Relaxed surfaces of SbAl2Te2Li (I-4m2)

Miller indices refer to the conventional cell with roughly a = 4.4 Å, c = 18.4 Å. A slab's termination, or an adsorbate's site, needn't be the most stable one. Unless it was free, the lattice is the bulk crystal's, which may come from another functional.

A (001) slab (8 Al, 4 Li, 4 Sb and 8 Te atoms), relaxed in r2SCAN+rVV10:
24
Lattice="6.0797 0 0 0 6.0797 0 0 0 33.373" pbc="T T F"
Li 1.52 1.52 7.825
Te 5.922 3.198 8.801
Te 3.198 5.922 8.801
Al 4.56 1.52 10.363
Al 1.52 4.56 10.363
Sb 0.016 0.016 11.917
Sb 3.024 3.024 11.917
Al 4.56 4.56 13.444
Al 1.52 1.52 13.489
Te 6.071 3.049 15.019
Te 3.049 6.071 15.019
Li 4.56 1.52 16.686
Li 1.52 4.56 16.686
Te 0.009 0.009 18.354
Te 3.031 3.031 18.354
Al 1.52 1.52 19.929
Al 4.56 4.56 19.884
Sb 6.064 3.055 21.456
Sb 3.055 6.064 21.456
Al 4.56 1.52 23.01
Al 1.52 4.56 23.01
Te 0.158 0.158 24.572
Te 2.882 2.882 24.572
Li 4.56 4.56 25.548

A (116) slab (10 Al, 5 Li, 5 Sb and 10 Te atoms), relaxed in r2SCAN+rVV10:
30
Lattice="6.0797 0 0 0 13.2023 0 0 0 23.1847" pbc="T T F"
Sb 0.119 4.905 6.923
Te 5.814 9.107 6.862
Te 0.203 0.599 7.155
Li 4.739 11.504 7.376
Al 4.804 6.996 7.723
Al 5.017 2.772 7.793
Li 1.255 9.351 9.122
Al 1.371 4.87 9.295
Al 1.515 0.524 9.441
Te 2.82 7.086 9.394
Te 2.971 11.54 9.405
Sb 2.985 2.733 9.455
Sb 6.019 0.604 11.592
Al 4.51 2.811 11.629
Te 6.044 4.953 11.571
Li 4.441 7.205 11.592
Te 6.044 9.457 11.614
Al 4.51 11.598 11.556
Al 1.515 0.683 13.744
Sb 2.985 11.676 13.73
Te 2.971 2.869 13.78
Te 2.82 7.323 13.79
Al 1.371 9.54 13.89
Li 1.255 5.059 14.063
Al 5.017 11.637 15.392
Al 4.804 7.414 15.461
Li 4.739 2.906 15.809
Te 0.203 0.608 16.03
Te 5.814 5.303 16.322
Sb 0.119 9.505 16.262

A (001) slab (12 Al, 6 Li, 6 Sb and 12 Te atoms), relaxed in r2SCAN+rVV10 with the first 14 atoms held:
36
Lattice="6.0797 0 0 0 6.0797 0 0 0 42.9194" pbc="T T F"
Li 4.56 1.52 16.686
Li 1.52 4.56 16.686
Te 0 0 18.359
Te 3.04 3.04 18.359
Al 1.52 1.52 19.911
Al 4.56 4.56 19.911
Sb 3.04 0 21.46
Sb 0 3.04 21.46
Al 4.56 1.52 23.009
Al 1.52 4.56 23.009
Te 0 0 24.561
Te 3.04 3.04 24.561
Li 1.52 1.52 26.233
Li 4.56 4.56 26.233
Li 1.52 1.52 7.825
Te 5.922 3.198 8.801
Te 3.198 5.922 8.801
Al 4.56 1.52 10.363
Al 1.52 4.56 10.363
Sb 0.016 0.016 11.917
Sb 3.024 3.024 11.917
Al 4.56 4.56 13.444
Al 1.52 1.52 13.489
Te 6.071 3.049 15.019
Te 3.049 6.071 15.019
Te 3.049 0.009 27.9
Te 6.071 3.031 27.9
Al 1.52 4.56 29.431
Al 4.56 1.52 29.475
Sb 3.024 3.055 31.002
Sb 0.016 6.064 31.002
Al 1.52 1.52 32.557
Al 4.56 4.56 32.557
Te 3.198 0.158 34.119
Te 5.922 2.882 34.119
Li 1.52 4.56 35.094
